Relaxed structures from a DFT study of Mn on Ga's site at the Ga core of the 90° Shockley partial in GaAs (F-43m)

They can include metastable forms and reference structures, such as a clean host or a free molecule. Learned potentials proposed many of the starting structures, and made any amorphous part.

The defect in the dipole's cell (As288Ga287Mn, net moment 4 μB), relaxed in r2SCAN:
576
Lattice="19.6274 -19.6999 0.0151 21.968 19.6999 -0.0305 0 0 16.0337" pbc="T T T"
As 20.439 -16.824 0.01
Ga 22.732 -15.996 0.011
As 15.683 -13.53 0.01
As 22.63 -13.539 0.007
Ga 18.006 -12.709 0.011
As 10.981 -10.251 0.021
As 17.973 -10.25 0.009
Ga 20.293 -9.434 0.006
As 20.326 -6.975 0.007
As 27.204 -6.991 -0.001
Ga 22.643 -6.152 0.003
Ga 29.506 -6.199 0.019
Ga 8.594 -6.12 0.017
Ga 15.705 -6.139 0.003
As 8.502 -3.664 0.016
As 15.831 -3.682 0
As 22.764 -3.692 0.002
As 29.561 -3.741 0.012
Ga 3.811 -2.866 0.014
Ga 18.19 -2.866 0.003
Ga 25.083 -2.863 -0.007
As 18.527 -0.421 0.005
Ga 1.108 0.417 0.021
As 35.447 2.83 0.003
As 21.127 2.873 0
Ga 23.46 3.709 -0.004
Ga 37.76 3.713 -0.013
Ga 16.574 3.758 -0.006
As 30.601 6.108 0.031
As 16.698 6.194 0.007
As 23.576 6.163 -0.002
Ga 18.994 6.991 -0.004
Ga 25.907 6.977 0.002
Ga 32.939 6.961 -0.001
As 19.021 9.44 0.002
As 25.944 9.438 -0.002
Ga 14.43 10.213 0.024
Ga 21.317 10.265 -0.007
Ga 28.27 10.261 0.01
As 21.28 12.721 -0.01
As 28.245 12.724 -0.006
Ga 16.688 13.469 -0.01
Ga 23.582 13.544 -0.013
As 23.473 16 -0.022
Ga 18.849 16.802 -0.021
As 3.448 -0.415 0.077
Ga 7.913 0.394 0.056
Ga 30.584 3.623 0.085
As 14.404 12.652 0.066
Ga 31.871 -3.013 0.215
Ga 13.87 0.621 0.265
As 32.428 -0.623 0.724
Ga 11.629 0.561 1.317
As 34.722 -0.612 1.741
Ga 12.179 -6.053 1.944
As 12.24 -3.572 1.853
As 28.789 -0.472 1.949
Ga 24.322 0.428 1.933
As 10.977 2.872 1.876
Ga 8.717 7.004 1.942
As 16.986 -16.813 2.011
Ga 19.293 -15.984 2.015
As 19.175 -13.532 2.012
As 26.056 -13.506 1.986
Ga 14.474 -12.743 2.016
Ga 21.482 -12.714 2.009
As 14.468 -10.261 2.009
As 21.444 -10.26 2.007
As 28.313 -10.262 1.987
Ga 30.622 -9.509 2
Ga 9.817 -9.389 2.03
Ga 16.804 -9.433 2.015
Ga 23.746 -9.434 2.006
As 30.607 -7.08 2.007
As 16.842 -6.965 2.02
As 23.771 -6.981 2.005
As 9.829 -6.898 2.017
Ga 19.179 -6.151 2.012
Ga 26.076 -6.175 2
As 5.025 -3.67 2.026
As 19.305 -3.691 2.018
As 26.167 -3.717 1.998
Ga 35.105 -3.032 2.008
Ga 21.642 -2.857 2.002
Ga 28.469 -2.93 2.013
Ga 14.681 -2.801 1.981
As 21.968 -0.408 1.985
Ga 17.483 0.42 2.03
Ga 39.273 0.434 1.971
As 4.253 2.871 1.999
As 17.673 2.878 1.997
As 24.63 2.875 1.987
Ga 34.156 3.577 2.008
Ga 19.986 3.7 2.001
Ga 27.003 3.672 1.998
Ga 6.509 3.755 1.958
Mn 13.234 3.813 2.013
As 27.085 6.141 2
As 34.102 6.077 1.995
As 13.293 6.25 1.993
As 20.117 6.155 2.002
Ga 29.434 6.946 2.041
Ga 15.573 7.022 2.011
Ga 22.426 6.987 2.002
As 22.468 9.445 2.001
As 29.462 9.433 2.014
As 15.592 9.45 2.025
Ga 17.879 10.256 2.008
Ga 24.783 10.272 2.001
As 17.836 12.701 2.006
As 24.759 12.733 1.995
Ga 20.12 13.531 1.996
Ga 27.078 13.569 2.001
As 20.006 15.983 1.983
Ga 22.286 16.82 1.98
As 21.959 19.276 1.985
Ga 32.89 -6.299 2.115
Ga 7.348 -2.795 2.064
As 15.191 -0.386 2.069
Ga 4.653 0.421 2.064
As 31.707 2.775 2.138
As 32.853 -3.868 2.239
As 7.037 -0.341 2.201
Ga 31.032 0.4 2.453
As 11.761 -0.383 3.651
Ga 11.189 -2.765 3.918
As 38.075 -0.426 3.913
Ga 27.643 0.408 3.903
Ga 35.692 0.418 3.879
Ga 9.903 3.804 3.92
As 9.872 6.235 3.935
As 20.447 -16.822 4.016
Ga 22.741 -15.994 4.018
As 15.679 -13.541 4.015
As 22.625 -13.544 4.012
Ga 18.004 -12.718 4.014
Ga 24.917 -12.723 4.004
As 10.982 -10.261 4.027
As 17.975 -10.259 4.013
As 24.87 -10.276 4.006
Ga 27.166 -9.481 3.995
Ga 13.306 -9.387 4.005
Ga 20.294 -9.44 4.01
As 20.329 -6.983 4.01
As 27.16 -7.046 4.004
As 13.325 -6.9 3.984
Ga 29.468 -6.332 4.01
Ga 22.642 -6.153 4.007
Ga 15.682 -6.108 4.02
Ga 8.672 -6.005 4.028
As 29.46 -3.916 4.001
As 36.236 -3.762 4.032
As 22.76 -3.698 4.003
As 15.776 -3.642 4.031
As 8.698 -3.499 4.032
Ga 3.785 -2.878 4.019
Ga 25.074 -2.875 3.998
Ga 18.158 -2.846 4.017
As 3.445 -0.422 4.016
As 25.345 -0.421 3.973
Ga 1.129 0.422 3.994
Ga 20.863 0.423 4.021
As 14.239 2.839 4.018
As 28.145 2.831 4.024
As 21.137 2.874 3.997
As 35.417 2.861 3.996
As 7.604 2.999 3.98
Ga 16.534 3.683 4.004
Ga 23.472 3.704 3.993
Ga 37.757 3.701 3.978
As 16.668 6.141 4.008
As 23.59 6.165 3.999
Ga 32.94 6.947 4.008
Ga 12.166 7.026 3.988
Ga 18.969 6.96 4.006
Ga 25.921 6.989 4.001
As 19.008 9.414 4.007
As 12.132 9.454 4.014
As 25.967 9.458 4.001
Ga 14.44 10.204 4.039
Ga 21.305 10.251 4.005
Ga 28.298 10.301 4.01
As 21.271 12.707 4
As 28.305 12.784 4
Ga 16.689 13.487 4.019
Ga 23.572 13.533 3.997
As 23.456 15.987 3.987
Ga 18.851 16.822 3.98
As 18.513 -0.402 4.072
Ga 14.055 0.382 4.084
Ga 30.567 3.615 4.132
As 30.595 6.1 4.073
As 14.423 12.632 4.08
Ga 31.668 -3.04 4.243
Ga 8.08 0.605 4.286
As 31.152 -0.636 4.771
Ga 10.313 0.593 5.334
As 28.849 -0.619 5.762
As 34.776 -0.476 5.927
Ga 39.251 0.422 5.928
As 10.946 2.917 5.914
As 16.963 -16.823 6.015
Ga 19.277 -15.995 6.018
As 19.165 -13.54 6.021
As 26.054 -13.504 6.021
Ga 14.511 -12.701 6.019
Ga 21.474 -12.723 6.018
As 21.435 -10.267 6.017
As 28.314 -10.262 5.999
As 14.487 -10.234 6.006
Ga 30.612 -9.477 6.03
Ga 9.817 -9.394 6.03
Ga 16.819 -9.424 6.015
Ga 23.737 -9.444 6.008
As 16.856 -6.965 6.009
As 23.757 -6.994 6.012
As 30.603 -7.048 6.039
As 9.827 -6.904 6.029
Ga 19.189 -6.151 6.013
Ga 26.061 -6.204 6.009
Ga 12.175 -6.059 6.01
As 26.127 -3.756 6.01
As 4.999 -3.7 6.015
As 19.316 -3.695 6.008
As 12.229 -3.575 6.01
Ga 28.424 -3.024 5.985
Ga 21.651 -2.862 6.009
Ga 35.078 -2.94 6.018
Ga 7.306 -2.812 6.014
As 21.983 -0.415 6.016
Ga 24.301 0.439 5.996
As 4.248 2.877 6.006
As 17.681 2.866 6.008
As 24.612 2.885 6.005
Ga 13.24 3.704 6.021
Ga 20 3.688 6.002
Ga 26.969 3.701 6
Ga 34.235 3.693 6.038
Ga 6.516 3.757 6.011
As 20.117 6.147 6.008
As 13.257 6.158 5.991
As 27.074 6.161 6.013
As 34.155 6.155 6.011
Ga 8.722 6.998 5.955
Ga 15.551 6.959 6.018
Ga 22.429 6.976 6.004
Ga 29.418 6.974 6.049
As 15.573 9.402 6.038
As 22.467 9.435 6.006
As 29.455 9.45 6.022
Ga 17.866 10.222 6.011
Ga 24.781 10.258 6.005
As 17.838 12.669 6.01
As 24.75 12.717 5.999
Ga 20.115 13.53 6.002
Ga 27.066 13.547 5.997
As 20.005 15.989 5.989
Ga 22.288 16.827 5.989
As 21.976 19.287 5.963
Ga 32.898 -6.286 6.093
Ga 14.643 -2.798 6.067
As 6.753 -0.402 6.09
Ga 4.473 0.413 6.053
Ga 17.32 0.418 6.075
As 32.866 -3.852 6.173
As 14.936 -0.357 6.22
As 31.907 2.828 6.152
Ga 32.549 0.446 6.46
As 10.2 -0.393 7.641
Ga 10.816 -2.78 7.915
As 25.503 -0.419 7.938
Ga 27.895 0.421 7.897
Ga 35.93 0.394 7.882
Ga 9.87 3.77 7.926
As 20.438 -16.824 8.023
Ga 22.731 -15.996 8.021
As 15.683 -13.53 8.027
As 22.63 -13.539 8.021
Ga 18.006 -12.709 8.027
Ga 24.913 -12.68 8.012
As 10.981 -10.252 8.039
As 17.973 -10.25 8.024
As 24.882 -10.236 8.014
Ga 13.316 -9.418 8.015
Ga 20.293 -9.434 8.022
Ga 27.186 -9.439 8.002
As 20.326 -6.975 8.022
As 27.202 -6.99 8.015
As 13.357 -6.947 7.992
Ga 22.643 -6.152 8.019
Ga 29.504 -6.196 8.035
Ga 8.595 -6.117 8.034
Ga 15.708 -6.149 8.021
As 36.227 -3.792 8.005
As 8.503 -3.661 8.034
As 15.837 -3.696 8.019
As 22.763 -3.691 8.017
As 29.56 -3.739 8.029
Ga 3.81 -2.865 8.03
Ga 18.192 -2.869 8.019
Ga 25.082 -2.862 8.009
As 18.534 -0.424 8.018
As 38.226 -0.434 7.965
Ga 1.107 0.416 8.037
Ga 20.852 0.422 8.001
As 35.447 2.83 8.021
As 7.629 2.876 7.998
As 21.135 2.872 8.011
As 28.18 2.86 7.982
As 14.367 2.991 8.04
Ga 23.466 3.709 8.009
Ga 37.761 3.713 8.004
Ga 16.643 3.752 8.021
As 30.6 6.107 8.047
As 9.844 6.204 7.959
As 16.71 6.187 8.023
As 23.578 6.164 8.014
Ga 12.142 6.981 7.988
Ga 19.002 6.992 8.015
Ga 25.908 6.978 8.018
Ga 32.938 6.96 8.017
As 12.133 9.413 8.003
As 19.022 9.439 8.019
As 25.945 9.438 8.015
Ga 14.429 10.207 8.042
Ga 21.318 10.266 8.011
Ga 28.271 10.262 8.027
As 21.28 12.721 8.007
As 28.246 12.725 8.011
Ga 16.686 13.466 8.007
Ga 23.582 13.545 8.004
As 23.472 16 7.995
Ga 18.848 16.801 7.996
As 3.447 -0.415 8.092
Ga 7.909 0.395 8.073
Ga 30.583 3.623 8.102
As 14.403 12.646 8.085
Ga 31.87 -3.012 8.232
Ga 13.892 0.608 8.297
As 32.428 -0.622 8.741
Ga 11.646 0.605 9.321
As 34.722 -0.613 9.758
As 12.243 -3.572 9.869
Ga 24.325 0.428 9.95
As 10.968 2.928 9.908
As 16.988 -16.814 10.027
Ga 19.295 -15.984 10.031
As 19.176 -13.532 10.028
As 26.049 -13.506 10.002
Ga 14.474 -12.744 10.033
Ga 21.483 -12.715 10.025
As 14.469 -10.263 10.026
As 21.443 -10.26 10.023
As 28.307 -10.258 10.003
Ga 30.615 -9.505 10.015
Ga 9.817 -9.388 10.047
Ga 16.806 -9.437 10.033
Ga 23.745 -9.434 10.022
As 30.604 -7.077 10.023
As 16.845 -6.97 10.039
As 23.77 -6.981 10.022
As 9.829 -6.897 10.034
Ga 19.18 -6.153 10.03
Ga 26.075 -6.175 10.017
Ga 12.18 -6.053 9.96
As 5.024 -3.67 10.043
As 19.308 -3.692 10.035
As 26.165 -3.717 10.014
Ga 35.104 -3.032 10.024
Ga 21.644 -2.857 10.019
Ga 28.467 -2.928 10.029
Ga 14.688 -2.817 9.998
As 28.787 -0.47 9.965
As 21.971 -0.408 10.002
Ga 39.273 0.433 9.987
As 4.237 2.87 10.013
As 17.72 2.867 10.023
As 24.63 2.875 10.005
Ga 34.156 3.577 10.025
Ga 20.019 3.7 10.022
Ga 27.003 3.673 10.015
Ga 6.489 3.754 9.973
Ga 13.206 3.822 9.989
As 27.085 6.141 10.017
As 34.102 6.076 10.012
As 13.269 6.241 10.016
As 20.127 6.155 10.02
Ga 8.706 7.011 9.958
Ga 15.573 6.985 10.026
Ga 22.433 6.989 10.019
As 15.58 9.421 10.041
As 22.47 9.447 10.018
As 29.462 9.433 10.031
Ga 17.869 10.241 10.024
Ga 24.785 10.273 10.018
As 17.83 12.69 10.023
As 24.76 12.733 10.012
Ga 20.115 13.525 10.013
Ga 27.078 13.57 10.018
As 20.004 15.979 10
Ga 22.284 16.818 9.997
As 21.958 19.275 10.001
Ga 32.889 -6.3 10.131
Ga 7.345 -2.794 10.08
As 15.215 -0.409 10.084
Ga 4.648 0.422 10.08
Ga 17.502 0.409 10.05
Ga 29.434 6.946 10.058
As 7.029 -0.341 10.216
As 31.706 2.776 10.154
As 32.853 -3.868 10.255
Ga 31.031 0.401 10.47
As 11.758 -0.368 11.647
Ga 11.193 -2.755 11.929
As 38.076 -0.427 11.93
Ga 27.643 0.409 11.92
Ga 35.693 0.418 11.896
As 14.289 2.86 11.95
Ga 9.85 3.802 11.929
As 20.446 -16.823 12.036
Ga 22.739 -15.994 12.038
As 15.68 -13.542 12.032
As 22.624 -13.544 12.031
Ga 18.005 -12.719 12.032
Ga 24.916 -12.722 12.023
As 10.982 -10.261 12.043
As 17.976 -10.261 12.032
As 24.868 -10.276 12.024
Ga 27.164 -9.48 12.015
Ga 13.307 -9.389 12.022
Ga 20.295 -9.441 12.028
As 20.33 -6.984 12.028
As 27.159 -7.045 12.022
As 13.326 -6.902 12
Ga 29.466 -6.33 12.026
Ga 22.643 -6.154 12.024
Ga 15.684 -6.114 12.039
Ga 8.674 -6.002 12.044
As 29.458 -3.914 12.016
As 36.235 -3.765 12.048
As 22.761 -3.698 12.021
As 15.782 -3.649 12.049
As 8.7 -3.494 12.047
Ga 3.784 -2.877 12.035
Ga 25.074 -2.875 12.015
Ga 18.163 -2.849 12.036
As 3.444 -0.422 12.034
As 25.345 -0.421 11.991
Ga 1.128 0.422 12.011
Ga 20.871 0.422 12.041
As 28.144 2.832 12.042
As 21.147 2.874 12.026
As 35.418 2.861 12.012
As 7.57 2.994 12
Ga 16.578 3.685 12.017
Ga 23.479 3.705 12.016
Ga 37.758 3.701 11.994
As 16.679 6.14 12.027
As 9.848 6.233 11.954
As 23.593 6.166 12.018
Ga 32.94 6.947 12.025
Ga 12.136 7.023 12.015
Ga 18.978 6.962 12.022
Ga 25.923 6.99 12.019
As 19.009 9.415 12.023
As 12.127 9.45 12.023
As 25.968 9.459 12.017
Ga 21.306 10.252 12.021
Ga 28.299 10.302 12.027
As 21.27 12.707 12.017
As 28.306 12.786 12.016
Ga 16.687 13.484 12.035
Ga 23.571 13.533 12.013
As 23.455 15.988 12.003
Ga 18.85 16.82 11.997
As 18.524 -0.405 12.095
Ga 14.056 0.387 12.068
Ga 30.567 3.615 12.15
As 30.595 6.1 12.09
Ga 14.437 10.197 12.053
As 14.421 12.627 12.094
Ga 31.668 -3.04 12.259
Ga 8.068 0.605 12.299
As 31.152 -0.635 12.787
Ga 10.308 0.594 13.332
As 28.849 -0.619 13.779
As 34.776 -0.476 13.943
Ga 39.251 0.422 13.945
As 10.937 2.918 13.9
Ga 13.223 3.717 13.932
As 16.964 -16.823 14.033
Ga 19.278 -15.996 14.038
As 19.166 -13.541 14.039
As 26.052 -13.504 14.042
Ga 14.511 -12.701 14.036
Ga 21.475 -12.724 14.037
As 21.435 -10.268 14.035
As 28.313 -10.262 14.018
As 14.487 -10.234 14.023
Ga 30.61 -9.475 14.043
Ga 9.817 -9.392 14.047
Ga 16.82 -9.424 14.033
Ga 23.737 -9.444 14.027
As 16.857 -6.965 14.03
As 23.757 -6.994 14.03
As 9.828 -6.902 14.045
Ga 19.19 -6.152 14.031
Ga 26.062 -6.204 14.028
Ga 12.177 -6.056 14.023
As 26.127 -3.756 14.028
As 5 -3.699 14.031
As 19.317 -3.696 14.028
As 12.233 -3.571 14.02
Ga 28.425 -3.024 14.003
Ga 21.652 -2.863 14.028
Ga 35.078 -2.94 14.034
Ga 7.307 -2.813 14.03
As 21.985 -0.416 14.037
Ga 24.302 0.439 14.016
As 4.244 2.876 14.032
As 17.675 2.869 14.037
As 24.614 2.885 14.028
Ga 19.997 3.69 14.027
Ga 26.97 3.701 14.02
Ga 6.51 3.757 14.034
As 20.118 6.149 14.026
As 13.254 6.167 14
As 27.074 6.162 14.031
As 34.156 6.155 14.028
Ga 8.72 6.997 13.983
Ga 15.55 6.962 14.031
Ga 22.429 6.977 14.021
As 22.467 9.435 14.023
As 29.456 9.451 14.039
Ga 17.866 10.223 14.028
Ga 24.781 10.258 14.021
As 17.838 12.67 14.026
As 24.75 12.717 14.015
Ga 20.115 13.531 14.019
Ga 27.066 13.547 14.013
As 20.005 15.989 14.006
Ga 22.288 16.827 14.006
As 21.976 19.287 13.982
As 30.602 -7.046 14.053
Ga 32.898 -6.286 14.108
Ga 14.645 -2.786 14.074
As 6.752 -0.402 14.11
Ga 4.472 0.413 14.072
Ga 17.323 0.421 14.09
Ga 34.235 3.693 14.055
Ga 29.418 6.975 14.066
As 15.572 9.405 14.054
As 32.866 -3.852 14.188
As 14.934 -0.336 14.218
As 31.907 2.828 14.169
Ga 32.549 0.446 14.476
As 10.197 -0.406 15.637
Ga 10.816 -2.79 15.925
Ga 27.896 0.42 15.915
Ga 35.93 0.394 15.899
Ga 9.904 3.767 15.933
Ga 24.913 -12.68 16.033
As 24.883 -10.236 16.033
Ga 13.316 -9.416 16.032
Ga 27.188 -9.44 16.022
As 13.356 -6.944 16.008
As 36.227 -3.789 16.021
As 25.504 -0.42 15.956
As 38.226 -0.433 15.982
Ga 20.847 0.423 16.02
As 7.649 2.876 16.016
As 28.182 2.859 16
As 14.274 3.022 15.983
As 9.862 6.201 15.979
Ga 12.161 6.989 16.017
As 12.134 9.421 16.013
